Relaxed surfaces of TbKCl4 (P4/nbm)

Miller indices refer to the conventional cell with roughly a = 6.4 Å, c = 7.4 Å. A slab's termination, or an adsorbate's site, needn't be the most stable one. Unless it was free, the lattice is the bulk crystal's, which may come from another functional.

A (212) slab (40 Cl, 10 K and 10 Tb atoms), relaxed in r2SCAN+rVV10 with the first 20 atoms held:
60
Lattice="9.8634 0 0 -4.1425 13.6798 0 0 0 26.2323" pbc="T T F"
Cl 3.018 1.106 11.335
Tb 0.543 2.404 11.41
K 3.403 9.244 11.41
Cl 0.947 7.178 11.628
Cl 7.931 1.484 12.329
Tb -1.529 6.258 12.547
K 1.332 13.097 12.547
Cl 5.86 7.556 12.622
Cl 4.321 11.955 12.882
Cl -1.657 12.022 13.058
Cl 6.392 4.346 13.174
Cl 0.414 4.413 13.351
Cl -1.125 8.812 13.61
K 3.403 3.271 13.685
Tb 6.264 10.111 13.685
Cl 0.947 1.204 13.903
Cl 3.788 9.191 14.604
Tb 8.335 0.284 14.822
K 1.332 7.124 14.822
Cl 5.86 1.582 14.897
Cl -0.862 9.129 7.088
Cl 4.639 3.177 7.461
Cl 1.029 6.177 7.517
Cl -2.748 11.925 7.9
K 6.097 8.842 8.068
Tb 2.82 4.569 8.495
Cl 2.736 9.504 8.497
K 3.778 12.454 8.452
Cl 1.085 2.583 8.679
Tb 0.394 8.279 9.079
Cl 4.427 6.468 9.167
Cl 0.87 13.256 9.391
Cl -1.912 7.351 10.001
Tb -1.672 12.348 10.214
K 5.893 2.89 10.296
Cl -4.044 13.648 10.417
Cl -1.177 4.274 10.518
Cl 0.112 10.358 10.707
Cl 6.382 10.329 10.873
Cl 2.729 4.287 11.059
Cl 2.006 12.081 15.174
Cl -1.647 6.039 15.359
Cl 4.623 6.01 15.525
Cl 5.912 12.094 15.714
Cl 8.779 2.721 15.815
K -1.158 13.478 15.937
Tb 6.407 4.02 16.018
Cl 6.647 9.017 16.231
Cl 3.865 3.112 16.841
Cl 0.308 9.9 17.066
Tb 4.341 8.089 17.153
Cl 7.792 0.105 17.553
Cl 1.999 6.864 17.735
Tb 1.915 11.799 17.737
K 0.957 3.914 17.78
K -1.361 7.526 18.165
Cl 7.483 4.444 18.333
Cl 3.707 10.191 18.715
Cl 0.096 13.191 18.771
Cl 5.597 7.24 19.144

A (211) slab (32 Cl, 8 K and 8 Tb atoms), relaxed in r2SCAN+rVV10 with the first 16 atoms held:
48
Lattice="9.8634 0 0 -1.5784 11.6471 0 0 0 26.1821" pbc="T T F"
K 3.896 5.122 11.087
Tb 3.107 10.945 11.087
Tb 6.757 3.087 12.423
K 5.967 8.911 12.423
Cl 1.44 6.669 12.475
Cl 2.743 0.48 12.715
Cl 6.628 0.322 12.819
Cl 9.232 4.183 13.123
Cl 6.353 5.78 13.059
Cl -0.907 9.641 13.364
Cl 2.978 9.483 13.467
Cl 4.281 3.294 13.707
K 9.617 1.052 13.759
Tb 8.828 6.876 13.759
K 1.825 4.841 15.095
Tb 1.036 10.665 15.095
Cl 9.254 1.304 7.364
Cl -0.671 5.498 7.499
Cl -0.257 8.663 8.038
Cl 3.025 6.022 8.163
K 6.539 7.528 8.288
Tb 8.923 3.295 8.822
Cl 1.587 11.471 9.135
Tb 0.909 6.859 9.471
K -1.254 10.947 9.729
Cl 5.505 10.305 9.83
Cl 6.909 4.566 9.972
Cl 1.081 4.168 10.143
Cl 2.891 8.439 10.24
Cl 5.095 2.054 10.604
Cl 8.713 1.747 10.934
Cl 8.447 7.414 10.981
Cl 7.137 2.548 15.201
Cl 6.871 8.216 15.248
Cl 0.626 7.909 15.578
Cl 2.83 1.524 15.942
Cl 4.64 5.795 16.039
Cl 8.675 5.396 16.21
Cl -1.362 11.305 16.352
K 5.396 10.663 16.453
Tb 4.812 3.104 16.711
Cl 2.556 10.139 17.047
Tb 6.661 6.668 17.36
K 9.045 2.435 17.894
Cl 2.696 3.941 18.019
Cl 5.978 1.3 18.144
Cl 6.392 4.465 18.683
Cl 6.33 8.659 18.818

A (110) slab (24 Cl, 6 K and 6 Tb atoms), relaxed in r2SCAN+rVV10:
36
Lattice="7.5118 0 0 0 9.0398 0 0 0 29.1197" pbc="T T F"
Cl 6.269 0.254 7.803
Cl 6.269 4.266 7.803
K 3.427 0.074 9.039
K 3.427 4.446 9.039
Cl 1.17 2.26 9.285
Cl 1.184 6.78 9.743
Cl 5.337 6.78 9.797
Tb 7.06 0.019 10.214
Tb 7.06 4.501 10.214
Cl 5.448 2.26 10.582
Cl 1.401 0.518 12.148
Cl 1.401 4.002 12.148
Cl 5.81 5.104 12.494
Cl 5.81 8.455 12.494
Cl 1.463 6.78 13.786
Cl 5.957 2.26 14.093
K 3.756 0.044 14.56
Tb 0 4.532 14.56
K 3.756 4.476 14.56
Tb 0 9.028 14.56
Cl 1.555 2.26 15.027
Cl 6.049 6.78 15.333
Cl 1.701 5.104 16.625
Cl 1.701 8.455 16.625
Cl 6.111 0.518 16.972
Cl 6.111 4.002 16.972
Cl 2.064 2.26 18.537
Tb 0.452 0.019 18.906
Tb 0.452 4.501 18.906
Cl 2.175 6.78 19.323
Cl 6.328 6.78 19.377
Cl 6.341 2.26 19.835
K 4.085 0.074 20.081
K 4.085 4.446 20.081
Cl 1.243 0.254 21.316
Cl 1.243 4.266 21.316

A (001) slab (16 Cl, 4 K and 4 Tb atoms), relaxed in r2SCAN+rVV10:
24
Lattice="6.3921 0 0 0 6.3921 0 0 0 30.5836" pbc="T T F"
K 4.794 4.794 8.093
Cl 5.966 0.403 9.998
Cl 3.622 2.794 9.998
Cl 0.403 3.622 9.998
Cl 2.794 5.966 9.998
Tb 1.598 1.598 11.44
Tb 4.794 4.794 11.618
Cl 3.596 0.414 13.073
Cl 5.992 2.782 13.073
Cl 2.782 3.596 13.073
Cl 0.414 5.992 13.073
K 1.598 1.598 15.257
K 4.794 4.794 15.327
Cl 5.978 0.4 17.51
Cl 3.61 2.796 17.51
Cl 0.4 3.61 17.51
Cl 2.796 5.978 17.51
Tb 1.598 1.598 18.966
Tb 4.794 4.794 19.144
Cl 3.599 0.426 20.585
Cl 5.99 2.77 20.585
Cl 2.77 3.599 20.585
Cl 0.426 5.99 20.585
K 1.598 1.598 22.491

A (212) slab (64 Cl, 16 K and 16 Tb atoms), relaxed in r2SCAN+rVV10 with the first 36 atoms held:
96
Lattice="9.8634 0 0 -4.1425 13.6798 0 0 0 33.0565" pbc="T T F"
Cl 6.392 4.346 13.174
Cl 0.414 4.413 13.351
Cl -1.125 8.812 13.61
K 3.403 3.271 13.685
Tb 6.264 10.111 13.685
Cl 0.947 1.204 13.903
Cl 3.788 9.191 14.604
Tb 8.335 0.284 14.822
K 1.332 7.124 14.822
Cl 5.86 1.582 14.897
Cl 4.321 5.981 15.156
Cl -1.657 6.048 15.333
Cl 2.25 12.052 15.449
Cl 6.135 12.12 15.625
Cl 8.739 2.838 15.885
Tb 6.264 4.137 15.96
K -0.739 10.977 15.96
Cl 6.668 8.91 16.178
Cl 3.788 3.217 16.879
K 1.332 1.15 17.097
Tb 4.192 7.99 17.097
Cl 1.717 9.288 17.172
Cl 4.321 0.007 17.431
Cl 8.206 0.074 17.607
Cl 2.25 6.079 17.724
Cl 6.135 6.146 17.9
K -0.739 5.003 18.234
Cl 4.596 10.544 18.16
Tb 2.121 11.843 18.234
Cl 6.668 2.936 18.452
Cl -0.354 10.923 19.154
Tb 4.192 2.016 19.372
Cl 1.717 3.315 19.446
K 7.053 8.856 19.372
Cl 0.179 7.713 19.706
Cl 4.063 7.78 19.882
Cl -0.907 9.112 6.967
Cl 4.575 3.129 7.464
Cl 1.046 6.195 7.475
Cl -2.754 11.947 7.926
K 6.088 8.904 7.992
Tb 2.809 4.58 8.497
Cl 2.717 9.458 8.552
Cl 1.042 2.634 8.722
K 3.781 12.346 8.7
Tb 0.331 8.305 8.994
Cl 4.512 6.445 9.086
Cl 0.853 13.262 9.421
Cl -1.973 7.374 9.965
Tb -1.683 12.406 10.231
K 5.811 2.753 10.303
Cl 0.111 0.005 10.471
Cl -1.269 4.278 10.513
Cl 0.012 10.345 10.644
Cl 6.31 10.328 10.871
Cl 2.768 4.348 11.06
K 3.602 8.574 11.322
Cl 3.055 1.195 11.372
Tb 0.493 2.455 11.438
Cl 0.953 7.135 11.437
Cl 7.891 1.508 12.353
Tb -1.59 6.232 12.483
K 1.311 12.854 12.545
Cl 5.951 7.553 12.736
Cl 4.305 11.955 12.881
Cl -1.666 12.013 13.017
Cl 2.258 0.114 20.039
Cl 6.151 0.172 20.176
Cl 4.504 4.574 20.32
K 5.003 12.952 20.512
Tb 2.183 5.895 20.574
Cl 2.565 10.619 20.704
Cl -0.36 4.992 21.619
Tb 0.1 9.672 21.619
K 6.854 3.553 21.734
Cl -2.462 10.932 21.684
Cl -2.175 7.779 21.997
Cl 4.146 1.799 22.185
Cl 0.581 1.782 22.413
Cl 1.862 7.849 22.543
Cl 0.482 12.122 22.585
K 4.645 9.373 22.754
Tb -1.867 13.4 22.826
Cl 2.566 4.752 23.092
Cl 5.461 12.545 23.635
Cl 5.944 5.681 23.97
Tb 0.262 3.822 24.062
Cl -0.449 9.493 24.335
K 2.533 13.46 24.356
Cl 7.739 2.669 24.504
Tb -2.217 7.546 24.56
Cl 3.347 0.179 25.13
K 4.368 3.223 25.064
Cl -0.454 5.932 25.581
Cl 5.881 8.998 25.592
Cl 1.5 3.015 26.09

A (211) slab (48 Cl, 12 K and 12 Tb atoms), relaxed in r2SCAN+rVV10 with the first 30 atoms held:
72
Lattice="9.8634 0 0 -1.5784 11.6471 0 0 0 31.5255" pbc="T T F"
Cl 2.743 0.48 12.715
Cl 6.628 0.322 12.819
Cl 9.232 4.183 13.123
Cl 6.353 5.78 13.059
Cl -0.907 9.641 13.364
Cl 2.978 9.483 13.467
Cl 4.281 3.294 13.707
K 9.617 1.052 13.759
Tb 8.828 6.876 13.759
Cl 7.16 2.6 15.147
K 1.825 4.841 15.095
Tb 1.036 10.665 15.095
Cl 6.885 8.057 15.387
Cl 0.907 7.9 15.49
Cl 2.21 1.71 15.73
Cl 5.089 0.114 15.795
Cl 4.814 5.571 16.035
Cl 8.699 5.414 16.139
Tb 4.685 2.806 16.431
K 3.896 8.63 16.431
Cl -1.44 10.872 16.379
K 7.546 0.772 17.767
Tb 6.757 6.595 17.767
Cl 1.44 10.177 17.818
Cl 2.743 3.988 18.058
Cl 6.628 3.83 18.162
Cl 6.353 9.288 18.402
Cl -0.632 7.691 18.467
Cl 0.672 1.502 18.707
Cl 4.556 1.344 18.811
Cl 9.124 1.558 7.175
Cl 9.069 5.648 7.455
Cl -0.677 8.778 7.893
K 6.332 7.559 8.335
Cl 3.791 0.156 8.634
Tb 8.795 3.441 8.777
Cl 3.089 6.944 8.778
K -0.719 11.429 9.228
Tb 0.593 7.129 9.497
Cl 1.075 4.321 9.881
Cl 6.791 4.638 9.934
Cl 5.089 9.867 9.981
Cl 1.181 9.401 10.647
Cl 4.976 2.251 10.702
Cl 8.672 1.788 10.836
Cl 8.242 7.418 11.036
Tb 3.07 11.229 10.996
K 3.758 5.095 11.12
Cl 1.344 6.603 12.359
Tb 6.729 3.101 12.515
K 5.899 8.995 12.673
K -0.178 4.476 18.853
Tb -1.008 10.37 19.011
Cl 4.377 6.868 19.166
K 1.963 8.376 20.406
Tb 2.65 2.242 20.53
Cl 7.342 6.053 20.49
Cl 8.49 0.036 20.689
Cl 0.745 11.22 20.824
Cl 4.54 4.07 20.878
Cl 0.632 3.604 21.544
Cl -1.07 8.833 21.591
Cl 4.646 9.15 21.644
Tb 5.128 6.342 22.028
K 6.44 2.042 22.298
Cl 2.632 6.527 22.748
Tb 6.79 10.03 22.748
Cl 3.508 1.668 22.892
K -0.611 5.912 23.19
Cl 6.397 4.693 23.632
Cl 6.515 7.823 24.07
Cl 8.038 0.266 24.351

A (110) slab (40 Cl, 10 K and 10 Tb atoms), relaxed in r2SCAN+rVV10 with the first 20 atoms held:
60
Lattice="7.5118 0 0 0 9.0398 0 0 0 38.1596" pbc="T T F"
Cl 1.54 2.26 15.141
Cl 5.971 6.78 15.141
Cl 5.971 0.581 16.82
Cl 5.971 3.939 16.82
Cl 1.54 5.101 16.82
Cl 1.54 8.458 16.82
Cl 1.54 2.26 18.498
Cl 5.971 6.78 18.498
Tb 0 0 19.08
K 3.756 0 19.08
Tb 0 4.52 19.08
K 3.756 4.52 19.08
Cl 5.971 2.26 19.661
Cl 1.54 6.78 19.661
Cl 1.54 0.581 21.34
Cl 1.54 3.939 21.34
Cl 5.971 5.101 21.34
Cl 5.971 8.458 21.34
Cl 5.971 2.26 23.018
Cl 1.54 6.78 23.018
Cl 6.559 0.24 7.757
Cl 6.559 4.28 7.757
K 3.639 0.069 8.899
K 3.639 4.451 8.899
Cl 1.405 2.26 9.351
Cl 5.534 6.78 9.71
Cl 1.389 6.78 9.795
Tb 7.234 0.015 10.209
Tb 7.234 4.505 10.209
Cl 5.611 2.26 10.465
Cl 1.474 0.517 12.231
Cl 1.474 4.003 12.231
Cl 5.858 5.075 12.416
Cl 5.858 8.485 12.416
Cl 1.512 6.78 13.916
Cl 5.998 2.26 13.973
K 3.716 0.018 14.531
K 3.716 4.502 14.531
Tb 7.499 4.522 14.572
Tb 7.499 9.038 14.572
K 3.796 0.018 23.629
Tb 0.013 4.522 23.587
K 3.796 4.502 23.629
Tb 0.013 9.038 23.587
Cl 1.514 2.26 24.187
Cl 6 6.78 24.244
Cl 1.654 5.075 25.743
Cl 1.654 8.485 25.743
Cl 6.038 0.517 25.928
Cl 6.038 4.003 25.928
Cl 1.901 2.26 27.695
Tb 0.278 0.015 27.951
Tb 0.278 4.505 27.951
Cl 1.978 6.78 28.449
Cl 6.123 6.78 28.365
Cl 6.106 2.26 28.808
K 3.873 0.069 29.26
K 3.873 4.451 29.26
Cl 0.953 0.24 30.402
Cl 0.953 4.28 30.402
